Relaxed structures: R3m BaTiO3(11-20) on Fm-3m PbS(100)

3 cells of BaTiO3(11-20) on 4 of PbS(100), with [1-102] along [001]; the film is strained by +4.9% and −1.0% in the plane and +0.4% along its normal. The learned potential PET-MAD placed the film on the substrate, for up to three pairs of terminations. DFT then relaxed up to 6 Å on each side of the interface, with the rest of the substrate held and the rest of the film rigid, and the same atoms of each slab alone.

The strained slab of R3m BaTiO3(11-20) alone (21 Ba, 63 O and 21 Ti atoms), relaxed in r2SCAN+rVV10:
105
Lattice="4.2033 4.2033 0 -8.4066 8.4066 0 0 0 33.6" pbc="T T F"
O -0.595 3.068 7.152
O -3.397 5.87 7.153
O -6.2 8.673 7.152
Ba 1.829 2.693 8.236
Ba -0.973 5.495 8.236
Ba -3.775 8.298 8.236
O -0.405 0.454 8.278
Ti -1.483 2.179 8.334
O -3.207 3.256 8.277
Ti -4.286 4.981 8.334
O -6.009 6.058 8.278
Ti -7.088 7.783 8.334
O 1.315 4.974 9.662
O -1.487 7.776 9.662
O -4.29 10.578 9.662
O -0.717 2.937 9.786
O -3.52 5.739 9.786
O -6.322 8.541 9.786
Ba -0.299 0.57 11.148
O 1.746 2.582 11.096
Ba -3.101 3.372 11.148
Ti 0.473 4.173 11.091
O -1.057 5.384 11.096
Ba -5.903 6.174 11.148
Ti -2.329 6.975 11.091
O -3.859 8.187 11.096
Ti -5.132 9.777 11.091
O 1.373 5.023 12.469
O -1.43 7.826 12.469
O -4.232 10.628 12.469
O -0.74 2.911 12.602
O -3.542 5.713 12.602
O -6.345 8.515 12.602
O -0.352 0.465 13.962
Ti -1.644 2.072 13.962
Ba 1.805 2.685 13.962
O -3.154 3.268 13.962
Ti -4.446 4.874 13.962
Ba -0.997 5.488 13.962
O -5.957 6.07 13.962
Ti -7.248 7.676 13.962
Ba -3.799 8.29 13.962
O -0.748 2.913 15.343
O -3.55 5.715 15.343
O -6.353 8.517 15.343
O 1.357 5.012 15.422
O -1.445 7.814 15.422
O -4.248 10.617 15.422
Ba -0.297 0.584 16.801
O 1.75 2.567 16.8
Ba -3.099 3.386 16.801
Ti 0.458 4.173 16.8
O -1.053 5.369 16.8
Ba -5.901 6.188 16.801
Ti -2.344 6.976 16.8
O -3.855 8.171 16.8
Ti -5.146 9.778 16.8
O 1.353 5.014 18.181
O -1.449 7.817 18.181
O -4.251 10.619 18.181
O -0.745 2.91 18.261
O -3.547 5.713 18.261
O -6.349 8.515 18.261
O -0.352 0.465 19.639
Ti -1.644 2.072 19.639
Ba 1.805 2.685 19.639
O -3.154 3.268 19.639
Ti -4.446 4.874 19.639
Ba -0.997 5.488 19.639
O -5.957 6.07 19.639
Ti -7.248 7.676 19.639
Ba -3.799 8.29 19.639
O -0.748 2.913 21.02
O -3.55 5.715 21.02
O -6.353 8.517 21.02
O 1.357 5.012 21.099
O -1.445 7.814 21.099
O -4.248 10.617 21.099
Ba -0.301 0.575 22.454
O 1.746 2.584 22.496
Ba -3.103 3.377 22.454
Ti 0.465 4.178 22.5
O -1.056 5.386 22.496
Ba -5.905 6.18 22.454
Ti -2.338 6.981 22.5
O -3.858 8.189 22.496
Ti -5.14 9.783 22.5
O -0.717 2.94 23.828
O -3.519 5.742 23.828
O -6.322 8.545 23.828
O 1.318 4.983 23.918
O -1.484 7.785 23.918
O -4.287 10.587 23.918
Ti -1.475 2.197 25.288
Ti -4.277 5 25.288
Ti -7.079 7.802 25.288
O -0.408 0.453 25.358
Ba 1.842 2.714 25.36
O -3.21 3.255 25.358
Ba -0.96 5.516 25.36
O -6.012 6.057 25.358
Ba -3.762 8.319 25.36
O -0.575 3.096 26.454
O -3.377 5.898 26.454
O -6.18 8.7 26.454
